Relaxed structures from a DFT study of a Ga vacancy near the interface of Al2O3 on GaN(0001)

They can include metastable forms and reference structures, such as a clean host or a free molecule. Learned potentials proposed many of the starting structures, and made any amorphous part.

A periodic cell (Al52Ga74H4N75O79, charge +1, net moment 2 μB), relaxed in r2SCAN:
284
Lattice="11.4785 0 0 -0.4415 11.47 0 -0.3313 -0.3754 23.6772" pbc="T T T"
N 7.866 5.508 0.043
N 0.794 10.101 0.031
N 8.743 2.467 0.117
N 2.529 4.015 0.074
N 10.956 4.794 0.129
N 6.538 0.184 0.227
N 0.334 1.701 0.186
N 4.749 6.276 0.167
N 1.683 7.074 0.247
N 6.962 8.563 0.151
N 3.905 9.377 0.189
N 10.047 7.844 0.29
N 9.154 10.9 0.281
Ga 5.159 1.495 0.669
Ga 2.154 2.206 0.696
Ga 7.358 3.75 0.678
Ga 2.543 10.64 0.738
Ga 10.475 3.02 0.776
Ga 4.311 4.482 0.752
Ga 1.227 5.255 0.798
Ga 9.578 6.016 0.804
Ga 6.555 6.761 0.774
Ga 3.48 7.584 0.813
Ga 0.342 8.371 0.828
Ga 5.67 9.841 0.824
Ga 10.963 11.351 0.792
Ga 8.297 0.741 0.85
Ga 8.682 9.095 0.882
N 5.176 1.461 2.657
N 2.099 2.224 2.665
N 10.491 2.991 2.725
N 7.383 3.747 2.676
N 4.296 4.508 2.713
N 1.218 5.283 2.739
N 6.519 6.804 2.734
N 3.427 7.579 2.749
N 2.529 10.641 2.702
N 10.94 11.394 2.734
N 8.274 0.708 2.778
N 9.6 6.032 2.752
N 0.344 8.349 2.763
N 8.709 9.109 2.805
N 5.638 9.873 2.759
Ga 3.421 0.959 3.323
Ga 5.627 3.233 3.33
Ga 6.492 0.202 3.364
Ga 0.342 1.714 3.357
Ga 8.713 2.502 3.365
Ga 2.536 3.997 3.354
Ga 10.932 4.771 3.382
Ga 7.828 5.517 3.359
Ga 4.75 6.292 3.357
Ga 1.663 7.064 3.384
Ga 10.045 7.822 3.378
Ga 6.942 8.587 3.403
Ga 3.859 9.373 3.358
Ga 0.78 10.134 3.387
Ga 9.168 10.902 3.397
N 6.485 0.199 5.319
N 3.401 0.965 5.28
N 0.327 1.715 5.314
N 8.713 2.49 5.322
N 5.618 3.244 5.295
N 2.518 4.014 5.317
N 10.923 4.779 5.338
N 7.826 5.538 5.315
N 4.734 6.314 5.316
N 1.645 7.069 5.334
N 10.038 7.831 5.327
N 3.844 9.372 5.311
N 0.758 10.133 5.336
N 9.16 10.899 5.344
N 6.935 8.608 5.35
Ga 8.258 0.7 5.949
Ga 5.154 1.468 5.944
Ga 7.381 3.757 5.945
Ga 4.293 4.522 5.92
Ga 6.506 6.815 5.947
Ga 2.514 10.653 5.925
Ga 11.371 -0.067 6.023
Ga 2.085 2.228 5.95
Ga 10.482 2.989 5.957
Ga 1.202 5.293 5.981
Ga 9.589 6.052 5.959
Ga 3.406 7.591 5.95
Ga 0.322 8.359 5.958
Ga 8.719 9.108 5.956
Ga 5.601 9.889 5.962
N 2.684 10.714 7.836
N 11.3 -0.002 7.932
N 8.223 0.694 7.906
N 5.126 1.479 7.901
N 2.075 2.247 7.919
N 10.47 3.012 7.919
N 7.375 3.759 7.901
N 4.287 4.54 7.87
N 9.567 6.053 7.918
N 6.507 6.833 7.899
N 3.394 7.595 7.915
N 0.268 8.164 7.877
N 8.715 9.102 7.913
N 5.583 9.897 7.926
N 1.188 5.3 7.966
Ga 0.316 1.717 8.533
Ga 8.703 2.47 8.517
Ga 5.598 3.257 8.501
Ga 2.546 4.017 8.53
Ga 7.807 5.543 8.548
Ga 4.739 6.321 8.489
Ga 6.94 8.632 8.512
Ga 9.147 10.893 8.503
Ga 6.452 0.228 8.556
Ga 3.365 0.977 8.597
Ga 10.871 4.79 8.566
Ga 1.665 7.091 8.609
Ga 10.006 7.825 8.598
Ga 3.812 9.364 8.572
N 5.583 3.263 10.435
N 4.741 6.35 10.417
N 6.412 0.272 10.521
N 0.313 1.722 10.544
N 8.698 2.464 10.464
N 2.572 4.009 10.494
N 7.78 5.538 10.517
N 6.957 8.682 10.451
N 3.764 9.403 10.524
N 9.127 10.889 10.475
N 3.326 0.92 10.561
N 10.845 4.776 10.55
N 1.651 7.077 10.602
N 10.035 7.769 10.555
Ga 11.304 -0.06 10.927
Ga 7.348 3.727 11.042
Ga 1.191 5.232 11.014
Ga 10.42 2.973 11.12
Ga 4.348 4.582 11.072
Ga 6.482 6.877 11.059
Ga 3.457 7.6 11.134
Ga 8.743 9.121 11.115
Ga 5.598 9.931 11.053
Ga 8.21 0.698 11.163
Ga 5.076 1.552 11.198
Ga 2.084 2.253 11.176
Ga 9.493 6.017 11.276
Ga 0.255 8.154 11.395
Ga 2.544 10.652 11.357
N 0.631 10.088 11.531
H 8.293 0.587 12.691
O 1.097 4.991 12.842
O 6.616 7.355 12.826
O 7.289 3.351 12.865
O 4.781 4.798 12.904
O 3.895 7.504 12.922
O 9.14 8.939 12.935
O 5.415 9.942 12.883
O 0.064 10.555 12.886
O 4.675 2.024 12.975
O 1.82 2.424 13.005
O 10.371 2.988 13.053
O 9.055 6.115 13.152
O 2.696 10.855 13.213
O 0.218 7.764 13.27
Al 8.165 7.649 13.657
Al 5.599 3.345 13.759
Al 0.502 3.529 13.778
Al 5.353 8.321 13.821
Al 8.708 2.894 13.873
Al 4.042 6.047 13.942
Al 0.856 6.289 14.001
Al 4.305 10.803 13.975
Al 10.599 9.045 14.188
Al 2.916 2.397 14.436
Al 1.268 11.144 14.385
O 8.63 1.311 14.718
O 2.454 6.157 14.782
O 7.015 8.583 14.847
O -0.286 5.169 14.853
Al 9.353 5.704 14.942
O 5.509 0.502 15.005
O 0.377 0.742 14.975
O 4.127 3.638 15.006
O 4.358 9.375 15.015
O 5.126 6.823 15.066
O 9.69 7.608 15.133
O 6.646 2.976 15.228
O 8.969 3.988 15.181
O 0.723 9.625 15.246
O 9.475 10.228 15.173
Al 10.132 0.496 15.316
O 2.99 0.798 15.305
O 1.391 3.103 15.311
Al 7.017 1.174 15.589
O 7.558 5.927 15.667
Al 7.994 9.621 15.933
Al 6.531 7.299 16.148
Al 7.469 4.204 16.304
Al 4.48 0.857 16.529
Al 2.44 6.494 16.522
O 7.264 11.075 16.522
Al 0.676 1.949 16.568
Al 4.348 3.973 16.741
Al -0.136 5.059 16.656
Al 4.106 9.146 16.702
O 10.374 1.45 16.758
O 2.611 8.218 16.83
O 0.748 6.527 16.855
Al 0.989 9.072 16.911
O 9.745 5.803 16.963
Al 9.634 7.587 17.073
O 7.989 8.265 17.085
O 6.162 1.421 17.206
O 3.845 2.388 17.331
O 5.935 4.528 17.379
O 3.23 5.218 17.434
O 5.353 8.027 17.367
O 10.77 8.904 17.44
O 0.037 3.536 17.494
O 3.986 10.753 17.461
O 8.529 3.794 17.772
O 1.494 1.304 18.016
Al 9.616 2.441 17.983
Al 7.174 0.346 18.061
O 1.566 9.834 18.478
O 8.543 1.164 18.7
Al 9.078 5.327 18.703
Al 3.407 2.346 19.044
O 9.707 7.206 18.997
Al 5.085 7.67 19.086
Al 10.281 9.311 19.13
Al 1.541 -0.024 19.175
Al 5.92 4.648 19.21
O 5.921 10.793 19.243
O 8.686 10.116 19.349
O -0.62 11.013 19.323
Al 0.337 3.459 19.379
O 2.165 3.65 19.356
O 10.741 4.955 19.423
Al 2.935 5.319 19.383
O 4.659 6.003 19.431
O 1.68 6.639 19.447
O 3.757 8.811 19.414
Al 4.104 10.656 19.367
O 10.594 2.185 19.477
O 3.404 0.609 19.587
Al 9.878 0.503 19.679
O 4.868 3.274 19.7
O 7.559 5.205 19.709
Al 1.952 8.443 19.662
Al -0.188 6.66 19.823
O 6.514 8.091 19.945
Al 7.122 9.686 19.872
O 0.119 8.492 20.083
O 1.593 -0.278 21.126
O 0.543 3.626 21.305
O 3.052 5.138 21.299
O 3.984 10.626 21.318
O 9.329 0.637 21.405
O 6.745 2.079 21.356
O 3.417 2.291 21.529
O 5.822 4.785 21.542
O 2.046 8.653 21.474
Al 5.267 2.95 21.587
O 8.974 3.859 21.581
O 10.78 6.311 21.553
O 7.243 9.766 21.639
Al 3.167 0.461 21.675
Al 7.617 5.14 21.664
O 8.028 6.927 21.73
O 4.832 7.65 21.738
O 10.029 9.27 21.732
Al 0.48 9.604 21.763
Al 8.358 2.137 21.908
Al 2.241 3.645 21.865
Al 10.617 4.515 21.929
Al 6.637 8.075 21.895
Al 4.484 5.903 21.984
Al 3.67 9.011 22.016
Al 9.636 7.532 22.142
Al 8.767 10.486 22.141
H -0.023 1.308 22.842
H 6.246 -0.219 22.883
H 1.349 6.726 22.904
N 3.092 0.525 23.645
N 5.262 2.879 23.65

A periodic cell (Al52Ga74H4N75O79, charge +4, net moment 1 μB), relaxed in r2SCAN:
284
Lattice="11.4785 0 0 -0.4415 11.47 0 -0.3313 -0.3754 23.6772" pbc="T T T"
N 7.844 5.495 0.047
N 8.725 2.462 0.112
N 2.518 4.003 0.08
N 10.941 4.787 0.125
N 0.788 10.086 0.062
N 6.52 0.172 0.243
N 0.328 1.694 0.195
N 4.738 6.263 0.178
N 6.945 8.556 0.161
N 3.893 9.364 0.193
N 1.671 7.064 0.284
N 10.034 7.834 0.321
N 9.141 10.898 0.288
Ga 5.142 1.486 0.668
Ga 2.153 2.194 0.69
Ga 7.337 3.735 0.662
Ga 4.302 4.464 0.742
Ga 2.542 10.631 0.727
Ga 8.279 0.739 0.833
Ga 10.458 3.01 0.751
Ga 1.214 5.231 0.781
Ga 9.557 5.994 0.782
Ga 6.544 6.749 0.762
Ga 3.481 7.576 0.806
Ga 0.329 8.361 0.836
Ga 5.652 9.83 0.822
Ga 10.95 11.346 0.774
Ga 8.659 9.096 0.863
N 5.156 1.437 2.685
N 2.103 2.194 2.686
N 10.481 2.977 2.718
N 7.373 3.723 2.684
N 4.29 4.488 2.725
N 1.214 5.248 2.745
N 6.516 6.786 2.74
N 2.531 10.625 2.719
N 10.926 11.389 2.738
N 8.26 0.698 2.774
N 9.588 6 2.752
N 3.435 7.568 2.768
N 0.335 8.329 2.831
N 8.688 9.098 2.804
N 5.62 9.858 2.78
Ga 0.335 1.717 3.329
Ga 5.62 3.208 3.322
Ga 2.54 3.964 3.348
Ga 7.813 5.486 3.341
Ga 4.756 6.263 3.341
Ga 1.69 7.01 3.326
Ga 9.989 7.788 3.306
Ga 0.783 10.158 3.33
Ga 6.486 0.191 3.356
Ga 3.414 0.93 3.353
Ga 8.707 2.486 3.352
Ga 10.924 4.744 3.364
Ga 6.923 8.568 3.386
Ga 3.848 9.364 3.371
Ga 9.144 10.894 3.358
N 6.491 0.184 5.324
N 0.328 1.708 5.303
N 8.724 2.469 5.329
N 5.614 3.205 5.306
N 2.522 3.975 5.333
N 10.928 4.754 5.342
N 7.826 5.508 5.315
N 4.744 6.283 5.318
N 10.006 7.797 5.333
N 9.143 10.881 5.324
N 3.379 0.888 5.37
N 1.662 7.029 5.35
N 6.935 8.588 5.352
N 3.821 9.363 5.37
N 0.741 10.122 5.352
Ga 0.31 8.312 5.518
Ga 11.336 -0.059 5.913
Ga 8.257 0.689 5.944
Ga 5.155 1.433 5.95
Ga 7.38 3.724 5.931
Ga 4.302 4.489 5.912
Ga 9.582 6.001 5.93
Ga 6.517 6.79 5.928
Ga 3.438 7.559 5.927
Ga 8.705 9.108 5.929
Ga 5.612 9.881 5.936
Ga 2.077 2.194 5.967
Ga 10.486 2.967 5.96
Ga 1.205 5.242 5.961
Ga 2.475 10.588 6.012
N 11.206 0.102 7.839
N 8.264 0.676 7.916
N 5.123 1.417 7.912
N 10.508 2.987 7.941
N 7.394 3.726 7.896
N 4.308 4.507 7.871
N 9.605 6.023 7.904
N 6.554 6.823 7.891
N 3.452 7.575 7.897
N 8.755 9.11 7.905
N 5.612 9.903 7.902
N 2.079 2.191 7.951
N 1.204 5.284 7.958
N 2.358 10.526 8.148
Ga 8.729 2.458 8.537
Ga 5.618 3.213 8.507
Ga 4.818 6.265 8.495
Ga 6.933 8.628 8.519
Ga 6.493 0.22 8.576
Ga 0.339 1.725 8.647
Ga 2.591 3.954 8.551
Ga 10.897 4.762 8.602
Ga 7.806 5.49 8.558
Ga 3.936 9.313 8.595
Ga 9.148 10.89 8.588
Ga 3.391 0.957 8.652
Ga 1.919 6.866 8.688
Ga 9.736 7.716 8.682
N 1.34 9.795 8.842
N 1.207 9.907 10.092
N 5.648 3.273 10.428
N 4.799 6.331 10.412
N 7.02 8.681 10.445
N 6.498 0.27 10.524
N 8.755 2.472 10.473
N 2.616 3.989 10.502
N 7.839 5.555 10.516
N 10.089 7.787 10.527
N 3.93 9.368 10.499
N 9.232 10.893 10.52
N 3.436 0.983 10.57
N 0.355 1.665 10.635
N 10.889 4.778 10.564
N 1.737 7.028 10.576
Ga 7.402 3.739 11.06
Ga 4.401 4.567 11.095
Ga 1.237 5.19 11.054
Ga 6.53 6.877 11.096
Ga 8.768 9.144 11.148
Ga 5.698 9.944 11.125
Ga 8.263 0.721 11.194
Ga 5.186 1.566 11.212
Ga 2.149 2.24 11.241
Ga 10.461 2.982 11.176
Ga 3.554 7.6 11.151
Ga 2.711 10.684 11.211
Ga 9.54 6.005 11.336
Ga 0.342 8.17 11.251
Ga 11.225 0.025 11.423
H 8.421 0.581 12.713
O 6.601 7.415 12.835
O 7.328 3.346 12.859
O 4.822 4.8 12.911
O 1.129 5.016 12.856
O 3.905 7.526 12.922
O 9.104 8.925 12.926
O 5.336 10.039 12.906
O -0.126 10.599 12.893
O 4.766 1.967 12.964
O 1.848 2.445 13.039
O 2.571 10.778 13.043
O 10.409 3.005 13.083
O 9.056 6.121 13.146
O 0.253 7.806 13.109
Al 8.145 7.654 13.712
Al 5.626 3.32 13.776
Al 0.531 3.581 13.837
Al 8.723 2.915 13.918
Al 4.081 6.071 13.942
Al 5.316 8.424 13.858
Al 0.884 6.362 13.978
Al 4.147 10.947 14.005
Al 10.575 9.126 14.121
Al 1.172 11.095 14.299
Al 2.908 2.366 14.495
O 8.682 1.326 14.731
O -0.236 5.204 14.846
O 2.48 6.181 14.755
O 6.987 8.644 14.856
O 5.583 0.509 15.023
O 4.155 3.601 14.984
Al 9.384 5.736 14.959
O 4.273 9.457 14.999
O 0.432 0.742 15.093
O 3.115 0.66 15.121
O 5.117 6.886 15.074
O 9.684 7.634 15.087
O 6.708 2.989 15.215
O 9 4.03 15.192
O 0.692 9.559 15.172
O 9.46 10.258 15.164
O 1.43 3.09 15.344
Al 10.167 0.512 15.379
Al 7.074 1.186 15.614
O 7.562 5.974 15.632
Al 7.989 9.662 15.944
Al 6.527 7.34 16.159
Al 7.476 4.246 16.296
Al 4.574 0.851 16.534
Al 2.479 6.529 16.496
Al 0.672 2.01 16.639
O 7.311 11.122 16.571
Al 4.342 3.973 16.725
Al -0.097 5.146 16.668
Al 4.108 9.193 16.697
O 10.378 1.518 16.8
O 0.757 6.666 16.766
O 2.645 8.239 16.822
O 9.766 5.842 16.941
Al 0.966 8.982 16.861
Al 9.617 7.618 17.072
O 7.98 8.287 17.075
O 6.199 1.466 17.223
O 3.828 2.36 17.248
O 5.926 4.547 17.347
O 3.202 5.21 17.401
O 5.354 8.073 17.369
O 10.74 8.938 17.415
O 0.108 3.626 17.501
O 4.016 10.783 17.486
O 8.524 3.843 17.768
Al 9.564 2.469 18.023
Al 7.175 0.375 18.103
O 1.56 1.385 18.083
O 1.539 9.82 18.438
Al 9.062 5.365 18.714
O 8.531 1.198 18.755
Al 3.291 2.31 18.944
O 9.689 7.211 18.986
Al 5.074 7.685 19.082
Al 10.298 9.364 19.101
Al 1.561 -0.037 19.173
Al 5.885 4.643 19.188
O 5.933 10.804 19.27
O -0.61 11.064 19.285
Al 0.328 3.502 19.389
O 2.151 3.672 19.369
Al 2.921 5.327 19.384
O 4.638 6.014 19.409
O 1.65 6.648 19.418
O 3.748 8.826 19.436
O 8.703 10.137 19.385
Al 4.121 10.664 19.394
O 10.593 2.225 19.473
O 10.711 4.977 19.451
O 3.398 0.599 19.605
O 4.807 3.268 19.646
Al 1.938 8.453 19.646
Al 9.892 0.535 19.698
O 7.526 5.212 19.703
Al -0.211 6.686 19.838
Al 7.133 9.686 19.88
O 6.505 8.097 19.951
O 0.097 8.518 20.079
O 1.585 -0.298 21.133
O 6.721 2.078 21.346
O 0.531 3.636 21.315
O 3.029 5.153 21.306
O 3.983 10.625 21.343
O 9.34 0.65 21.424
Al 5.229 2.935 21.528
O 5.792 4.766 21.534
O 2.028 8.632 21.476
O 3.409 2.288 21.561
O 8.952 3.863 21.581
Al 7.589 5.133 21.637
O 10.776 6.329 21.574
Al 3.159 0.459 21.668
O 8.016 6.92 21.747
O 7.244 9.76 21.652
O 4.825 7.639 21.75
O 10.034 9.268 21.776
Al 0.472 9.587 21.765
Al 8.337 2.139 21.894
Al 2.233 3.644 21.852
Al 10.598 4.524 21.91
Al 6.625 8.071 21.888
Al 4.47 5.895 21.984
Al 3.656 8.999 22.003
Al 8.766 10.489 22.137
Al 9.62 7.535 22.159
H -0.021 1.303 22.849
H 6.216 -0.234 22.897
H 1.331 6.728 22.94
N 3.08 0.512 23.657
N 5.249 2.861 23.664

A periodic cell (Al52Ga74H4N75O79, charge +2, net moment 1 μB), relaxed in r2SCAN:
284
Lattice="11.4785 0 0 -0.4415 11.47 0 -0.3313 -0.3754 23.6772" pbc="T T T"
N 7.847 5.5 0.044
N 8.727 2.464 0.108
N 2.517 4.007 0.09
N 10.944 4.792 0.122
N 0.787 10.093 0.051
N 6.519 0.177 0.244
N 0.329 1.699 0.193
N 4.737 6.268 0.174
N 6.945 8.561 0.158
N 3.893 9.37 0.193
N 1.673 7.07 0.281
N 10.036 7.839 0.309
N 9.141 10.9 0.281
Ga 5.14 1.49 0.682
Ga 2.152 2.196 0.707
Ga 7.339 3.739 0.67
Ga 2.539 10.636 0.737
Ga 8.281 0.741 0.84
Ga 10.459 3.015 0.759
Ga 4.303 4.471 0.753
Ga 1.213 5.239 0.793
Ga 9.56 6 0.788
Ga 6.544 6.754 0.768
Ga 3.481 7.582 0.816
Ga 0.33 8.369 0.839
Ga 5.651 9.835 0.833
Ga 10.95 11.351 0.78
Ga 8.663 9.098 0.868
N 5.15 1.442 2.689
N 2.101 2.199 2.691
N 10.478 2.983 2.716
N 7.37 3.728 2.683
N 4.288 4.495 2.727
N 1.211 5.259 2.747
N 9.586 6.007 2.75
N 6.513 6.792 2.738
N 2.525 10.63 2.717
N 10.923 11.395 2.73
N 8.258 0.702 2.772
N 3.431 7.576 2.771
N 0.332 8.339 2.817
N 8.687 9.103 2.8
N 5.614 9.862 2.782
Ga 5.617 3.212 3.338
Ga 1.682 7.024 3.343
Ga 9.991 7.797 3.32
Ga 6.484 0.196 3.372
Ga 3.407 0.93 3.377
Ga 0.33 1.717 3.353
Ga 8.706 2.488 3.365
Ga 2.535 3.972 3.364
Ga 10.921 4.749 3.378
Ga 7.811 5.492 3.353
Ga 4.752 6.271 3.356
Ga 6.922 8.575 3.398
Ga 3.839 9.375 3.395
Ga 0.776 10.169 3.358
Ga 9.147 10.9 3.381
N 6.481 0.189 5.327
N 0.323 1.716 5.299
N 8.718 2.474 5.328
N 5.607 3.207 5.311
N 2.516 3.99 5.336
N 10.924 4.765 5.342
N 7.822 5.512 5.318
N 4.738 6.29 5.321
N 10.004 7.803 5.33
N 0.729 10.136 5.347
N 9.137 10.887 5.321
N 3.367 0.887 5.379
N 1.654 7.045 5.352
N 6.926 8.594 5.352
N 3.807 9.377 5.382
Ga 0.303 8.335 5.551
Ga 7.376 3.725 5.947
Ga 4.296 4.495 5.929
Ga 9.58 6.009 5.948
Ga 6.513 6.798 5.944
Ga 3.434 7.57 5.949
Ga 8.701 9.121 5.943
Ga 11.318 -0.04 6.025
Ga 8.255 0.689 5.967
Ga 5.142 1.431 5.973
Ga 2.065 2.201 5.982
Ga 10.485 2.969 5.979
Ga 1.198 5.259 5.984
Ga 5.602 9.888 5.96
Ga 2.442 10.59 6.071
N 11.29 0.02 7.883
N 8.234 0.681 7.92
N 5.092 1.408 7.926
N 2.07 2.219 7.944
N 10.499 3.022 7.938
N 7.383 3.728 7.903
N 4.304 4.512 7.878
N 9.601 6.043 7.91
N 6.549 6.825 7.897
N 3.458 7.579 7.903
N 8.743 9.115 7.899
N 5.603 9.901 7.915
N 1.2 5.338 7.969
N 2.343 10.494 8.208
Ga 8.736 2.451 8.533
Ga 5.604 3.204 8.516
Ga 4.807 6.273 8.502
Ga 6.936 8.64 8.522
Ga 9.215 10.925 8.546
Ga 6.485 0.223 8.589
Ga 0.308 1.663 8.59
Ga 2.572 3.975 8.554
Ga 10.896 4.772 8.606
Ga 7.807 5.494 8.561
Ga 3.902 9.332 8.61
Ga 3.336 0.934 8.658
Ga 1.877 6.971 8.699
Ga 9.747 7.745 8.688
N 1.293 9.725 8.903
N 1.029 10.005 10.279
N 5.652 3.263 10.438
N 4.81 6.326 10.417
N 7.031 8.67 10.448
N 6.508 0.265 10.54
N 8.764 2.461 10.473
N 2.62 3.991 10.503
N 7.85 5.545 10.517
N 10.12 7.783 10.531
N 3.937 9.36 10.522
N 9.255 10.887 10.493
N 3.434 0.959 10.582
N 0.375 1.654 10.593
N 10.898 4.759 10.569
N 1.748 7.028 10.595
Ga 1.24 5.2 11.042
Ga 10.495 2.925 11.149
Ga 7.417 3.722 11.053
Ga 4.402 4.562 11.088
Ga 6.543 6.87 11.086
Ga 8.792 9.154 11.119
Ga 5.701 9.935 11.115
Ga -0.448 11.285 11.136
Ga 8.32 0.684 11.179
Ga 5.176 1.55 11.218
Ga 2.134 2.229 11.21
Ga 3.559 7.592 11.153
Ga 0.397 8.262 11.238
Ga 2.666 10.64 11.21
Ga 9.566 6.007 11.316
H 8.386 0.585 12.708
O 6.611 7.386 12.837
O 7.337 3.362 12.869
O 4.824 4.81 12.907
O 1.148 5.014 12.854
O 3.904 7.5 12.935
O 9.108 8.927 12.91
O 5.372 9.993 12.912
O -0.1 10.578 12.87
O 4.753 2.006 12.976
O 1.856 2.448 13.028
O 10.42 3.011 13.073
O 9.062 6.117 13.136
O 0.258 7.816 13.113
O 2.611 10.803 13.066
Al 8.162 7.655 13.686
Al 5.635 3.348 13.763
Al 0.542 3.569 13.808
Al 5.328 8.375 13.845
Al 8.752 2.91 13.884
Al 4.058 6.046 13.961
Al 0.871 6.364 13.954
Al 10.607 9.164 14.046
Al 4.19 10.883 13.981
Al 1.165 11.121 14.237
Al 2.927 2.39 14.471
O 8.671 1.337 14.733
O -0.254 5.213 14.832
O 2.451 6.199 14.779
Al 9.374 5.728 14.934
O 6.997 8.619 14.853
O 5.571 0.485 15.001
O 0.421 0.766 15.048
O 4.14 3.661 14.982
O 4.281 9.416 14.999
O 5.12 6.856 15.08
O 9.69 7.622 15.084
O 9.47 10.248 15.143
O 3.09 0.718 15.168
O 6.671 2.99 15.229
O 9 4.014 15.184
O 0.715 9.615 15.176
Al 10.161 0.503 15.336
O 1.421 3.111 15.344
Al 7.056 1.182 15.592
O 7.56 5.951 15.636
Al 8.003 9.646 15.925
Al 6.535 7.324 16.149
Al 7.483 4.228 16.295
Al 4.538 0.844 16.501
Al 2.433 6.507 16.525
O 7.304 11.101 16.547
Al 0.673 1.965 16.595
Al -0.134 5.073 16.644
Al 4.359 3.986 16.723
Al 4.092 9.164 16.691
O 10.385 1.436 16.802
O 2.598 8.234 16.834
O 9.747 5.824 16.943
O 0.748 6.529 16.885
Al 0.986 9.111 16.863
Al 9.651 7.609 17.03
O 8.003 8.278 17.07
O 6.181 1.438 17.205
O 3.843 2.376 17.249
O 5.94 4.545 17.364
O 3.234 5.222 17.422
O 5.352 8.059 17.365
O 10.774 8.932 17.41
O 0.015 3.551 17.493
O 3.997 10.768 17.466
O 8.531 3.817 17.768
Al 9.614 2.461 17.995
Al 7.183 0.366 18.075
O 1.556 1.374 18.065
O 1.56 9.858 18.456
O 8.538 1.194 18.729
Al 9.069 5.356 18.694
Al 3.3 2.319 18.933
O 9.713 7.224 18.979
Al 5.077 7.682 19.079
Al 10.286 9.33 19.098
Al 1.548 -0.017 19.189
Al 5.895 4.644 19.195
O 2.139 3.672 19.341
O 5.928 10.806 19.251
O -0.616 11.04 19.294
Al 0.322 3.485 19.387
O 10.719 4.969 19.442
Al 2.932 5.321 19.381
O 4.65 6.016 19.431
O 3.752 8.827 19.423
O 8.695 10.127 19.371
Al 4.112 10.67 19.369
O 10.598 2.201 19.488
O 1.678 6.65 19.454
O 3.401 0.615 19.603
Al 1.946 8.457 19.644
Al 9.881 0.519 19.683
O 4.802 3.278 19.656
O 7.54 5.213 19.702
Al -0.19 6.679 19.816
O 6.505 8.098 19.949
Al 7.124 9.691 19.872
O 0.112 8.517 20.073
O 1.583 -0.278 21.135
O 6.722 2.088 21.344
O 0.538 3.635 21.314
O 3.039 5.136 21.307
O 3.983 10.631 21.333
O 9.327 0.644 21.411
Al 5.229 2.942 21.54
O 5.801 4.772 21.534
O 2.035 8.653 21.472
O 3.408 2.292 21.567
O 8.959 3.863 21.58
Al 7.598 5.136 21.64
O 10.781 6.328 21.559
O 7.24 9.764 21.645
Al 3.164 0.466 21.672
O 8.019 6.925 21.741
O 4.824 7.647 21.749
O 10.032 9.269 21.759
Al 0.473 9.597 21.76
Al 8.339 2.14 21.893
Al 2.234 3.643 21.872
Al 10.605 4.526 21.911
Al 6.626 8.076 21.889
Al 4.473 5.899 21.98
Al 3.66 9.01 22.009
Al 9.628 7.534 22.149
Al 8.764 10.488 22.134
H -0.015 1.31 22.848
H 6.213 -0.229 22.899
H 1.335 6.73 22.936
N 3.081 0.516 23.658
N 5.248 2.867 23.664
